Relaxed surfaces of Sr2Ni3Ge5 (Ibam)

Miller indices refer to the conventional cell with roughly a = 10.1 Å, b = 12.1 Å, c = 6.0 Å. A slab's termination, or an adsorbate's site, needn't be the most stable one. Unless it was free, the lattice is the bulk crystal's, which may come from another functional.

A (010) slab (20 Ge, 12 Ni and 8 Sr atoms), relaxed in r2SCAN:
40
Lattice="5.9518 0 0 0 10.0374 0 0 0 27.5098" pbc="T T F"
Ge 1.488 0 8.006
Ge 4.464 0 8.006
Sr 2.976 2.762 8.938
Sr 0 7.275 8.938
Ni 0 1.427 9.255
Ni 2.976 8.61 9.255
Ge 0 3.753 9.652
Ge 2.976 6.284 9.652
Ge 1.488 0 10.605
Ge 4.464 0 10.605
Ni 1.488 5.019 10.964
Ni 4.464 5.019 10.964
Ge 2.976 3.411 11.987
Ge 0 6.626 11.987
Ni 2.976 0.981 12.307
Ni 0 9.057 12.307
Sr 0 2.32 12.359
Sr 2.976 7.718 12.359
Ge 1.488 5.019 13.539
Ge 4.464 5.019 13.539
Ge 1.488 0 13.97
Ge 4.464 0 13.97
Sr 2.976 2.699 15.15
Ni 0 4.038 15.202
Ni 2.976 6 15.202
Sr 0 7.338 15.15
Ge 0 1.608 15.522
Ge 2.976 8.43 15.522
Ni 1.488 0 16.546
Ni 4.464 0 16.546
Ge 1.488 5.019 16.905
Ge 4.464 5.019 16.905
Ge 2.976 1.266 17.858
Ge 0 8.772 17.858
Ni 2.976 3.591 18.255
Ni 0 6.446 18.255
Sr 0 2.256 18.571
Sr 2.976 7.781 18.571
Ge 1.488 5.019 19.504
Ge 4.464 5.019 19.504

A (021) slab (50 Ge, 30 Ni and 20 Sr atoms), relaxed in r2SCAN:
100
Lattice="10.0374 0 0 0 16.8601 0 0 0 24.177" pbc="T T F"
Sr 2.581 1.118 7.679
Ge 6.51 5.466 7.659
Sr 2.438 9.548 7.679
Ge 8.546 13.896 7.659
Ge 10.014 3.129 7.803
Ge 5.114 3.15 7.793
Sr 2.506 5.239 7.796
Ge 9.869 7.408 7.821
Ge 5.042 11.559 7.803
Ge 9.942 11.58 7.793
Sr 2.513 13.669 7.796
Ge 5.187 15.838 7.821
Ge 8.712 0.902 8.033
Ni 6.281 1.068 7.96
Ni 8.908 5.247 7.998
Ge 6.344 9.332 8.033
Ni 8.775 9.499 7.96
Ni 6.148 13.677 7.998
Ni 5.173 7.319 8.372
Ni 9.883 15.749 8.372
Ge 5.003 1.07 9.939
Ni 3.88 3.201 9.909
Sr 7.493 3.211 9.912
Ge 5.053 5.3 9.858
Ge 3.436 7.576 9.878
Ge 0.016 9.5 9.939
Ni 1.139 11.631 9.909
Sr 7.563 11.641 9.912
Ge 10.003 13.73 9.858
Ge 1.583 16.006 9.878
Ni 0.037 1.001 10.046
Ge 0.04 5.188 10.005
Ni 1.099 7.328 9.956
Ni 4.982 9.431 10.046
Ge 4.979 13.618 10.005
Ni 3.92 15.758 9.956
Ge 1.455 2.962 10.063
Sr 7.615 7.33 10.096
Ge 3.564 11.392 10.063
Sr 7.441 15.76 10.096
Ge 8.594 1.239 11.942
Ge 6.462 9.669 11.942
Sr 2.602 5.265 11.996
Ni 6.111 5.285 12.049
Ge 4.977 7.411 12.036
Sr 2.417 13.695 11.996
Ni 8.945 13.715 12.049
Ge 0.042 15.841 12.036
Ni 6.111 1.018 12.128
Ni 0.035 3.152 12.088
Ge 5.01 3.152 12.088
Ge 0.042 7.323 12.141
Ni 8.945 9.448 12.128
Ge 0.009 11.582 12.088
Ni 4.983 11.582 12.088
Ge 4.977 15.753 12.141
Sr 2.602 1.038 12.181
Ge 8.594 5.065 12.235
Sr 2.417 9.468 12.181
Ge 6.462 13.495 12.235
Ge 1.455 3.341 14.114
Ni 0.037 5.302 14.131
Sr 7.441 7.403 14.081
Ge 3.564 11.771 14.114
Ni 4.982 13.732 14.131
Sr 7.615 15.833 14.081
Ge 0.04 1.116 14.172
Ge 5.003 5.233 14.238
Ni 3.92 7.405 14.221
Ge 4.979 9.546 14.172
Ge 0.016 13.663 14.238
Ni 1.099 15.835 14.221
Ge 5.053 1.003 14.319
Ni 3.88 3.102 14.268
Sr 7.493 3.092 14.265
Ge 1.583 7.157 14.299
Ge 10.003 9.433 14.319
Ni 1.139 11.532 14.268
Sr 7.563 11.522 14.265
Ge 3.436 15.587 14.299
Ni 9.883 7.414 15.805
Ni 5.173 15.844 15.805
Ge 8.712 5.401 16.144
Ge 6.344 13.831 16.144
Ni 8.908 1.056 16.179
Ni 6.281 5.235 16.216
Ni 6.148 9.486 16.179
Ni 8.775 13.665 16.216
Sr 2.506 1.064 16.381
Ge 5.114 3.153 16.384
Ge 10.014 3.175 16.374
Ge 5.187 7.325 16.356
Sr 2.513 9.494 16.381
Ge 5.042 11.605 16.374
Ge 9.942 11.583 16.384
Ge 9.869 15.755 16.356
Ge 6.51 0.837 16.518
Sr 2.581 5.185 16.498
Ge 8.546 9.268 16.518
Sr 2.438 13.615 16.498

A (101) slab (20 Ge, 12 Ni and 8 Sr atoms), relaxed in r2SCAN:
40
Lattice="8.3477 0 0 -0.1914 8.3456 0 0 0 24.4875" pbc="T T F"
Ge 1.573 8.343 7.99
Ni 5.761 3.478 8.133
Sr 4.323 6.686 8.111
Ge 6.022 1.156 8.328
Sr 0.473 2.744 8.269
Ge 1.172 5.974 8.453
Ge 3.544 3.621 8.566
Ni 7.678 7.766 8.731
Ge 7.024 5.407 8.844
Ni 3.593 1.294 8.912
Ni 2.549 4.949 10.206
Ge 7.334 0.728 10.569
Ge 4.714 0.426 10.835
Ge 2.542 2.54 10.788
Ge 0.25 4.766 10.895
Sr 5.683 3.47 10.97
Ni 6.656 6.65 10.965
Sr 1.459 7.793 11.167
Ge 4.305 6.196 11.39
Ni 0.279 2.446 11.73
Ni 3.634 1.558 12.757
Ge 7.764 6.153 13.098
Sr 2.262 4.556 13.32
Sr 6.577 0.534 13.518
Ni 5.413 5.699 13.523
Ge 3.471 7.583 13.592
Ge 1.371 1.464 13.7
Ge 7.546 3.577 13.653
Ge 4.927 3.275 13.919
Ni 1.173 7.4 14.282
Ni 0.32 2.71 15.576
Ge 5.045 6.942 15.644
Ni 4.391 4.583 15.757
Ge 0.368 0.382 15.922
Ge 2.549 6.375 16.034
Sr 3.44 1.26 16.218
Ge 6.239 2.847 16.159
Ni 6.499 0.525 16.354
Sr 7.746 5.663 16.376
Ge 2.148 4.006 16.498

A (321) slab (40 Ge, 24 Ni and 16 Sr atoms), relaxed in r2SCAN:
80
Lattice="8.3477 0 0 -4.0522 16.3037 0 0 0 24.6465" pbc="T T F"
Ge 2.739 13.344 7.656
Ge 5.556 2.152 7.795
Ge 0.417 5.311 7.821
Ge 1.869 9.431 7.821
Ge 6.293 5.622 7.94
Sr 4.872 8.589 8.07
Sr 3.458 4.509 8.229
Sr 2.715 0.429 8.315
Ni 7.658 1.255 8.304
Sr -2.455 12.603 8.341
Ni 0.648 14.083 8.445
Ni -0.349 9.629 8.499
Ni 1.601 7.267 8.713
Ni 3.01 11.243 8.662
Ge 0.629 11.759 8.774
Ge 4.276 15.339 8.807
Ge 1.792 16.055 8.934
Ge 0.759 2.946 8.99
Ni 6.809 3.648 9.169
Ge -0.7 7.449 9.171
Ge 4.716 2.119 10.258
Ni 5.729 6.15 10.345
Ge 3.415 6.955 10.293
Ge -1.614 10.135 10.386
Ge -0.563 14.278 10.392
Ge 4.176 10.643 10.569
Ni 2.421 2.702 10.755
Ni -2.854 14.805 10.828
Sr 2.618 13.51 10.888
Sr 1.426 9.346 11.045
Sr 0.589 5.339 11.118
Sr 7.742 1.207 11.205
Ni -0.434 12.023 11.229
Ni 0.756 16.174 11.15
Ge 6.217 4.025 11.46
Ge 2.468 0.42 11.62
Ge 3.635 4.61 11.574
Ge -1.411 7.806 11.689
Ni 4.598 8.55 11.726
Ge -2.742 12.584 11.714
Ge 2.602 7.034 12.932
Ni 3.61 11.069 12.921
Ge 1.444 2.895 13.027
Ge 1.272 11.812 12.957
Ge 4.573 15.008 13.072
Ge 1.991 15.593 13.187
Sr 4.518 2.107 13.441
Ni 0.294 7.595 13.417
Ni 7.453 3.444 13.496
Sr -0.728 14.279 13.529
Sr -1.565 10.272 13.601
Ni 2.714 4.814 13.819
Sr 5.591 6.108 13.758
Ni 1.492 0.613 13.891
Ge 4.032 8.975 14.077
Ge 0.424 5.341 14.254
Ge 1.475 9.483 14.26
Ni 2.48 13.468 14.302
Ge 7.545 1.196 14.388
Ge 4.794 12.663 14.353
Ge 0.56 12.17 15.476
Ni 1.399 15.97 15.478
Ge 3.154 0.369 15.657
Ge 6.416 3.564 15.712
Ge 3.933 4.279 15.839
Ge -0.769 7.859 15.872
Ni -1.74 12.351 15.933
Ni 5.198 8.376 15.984
Ni 0.21 9.99 16.147
Ni -0.787 5.535 16.201
Ni 4.603 2.06 16.342
Sr 1.198 2.886 16.332
Sr 2.316 7.016 16.306
Sr -3.597 15.11 16.418
Sr 3.336 11.029 16.577
Ge 1.915 13.996 16.707
Ge -2.009 10.187 16.825
Ge -0.557 14.307 16.825
Ge 6.705 1.163 16.851
Ge 5.469 6.274 16.991
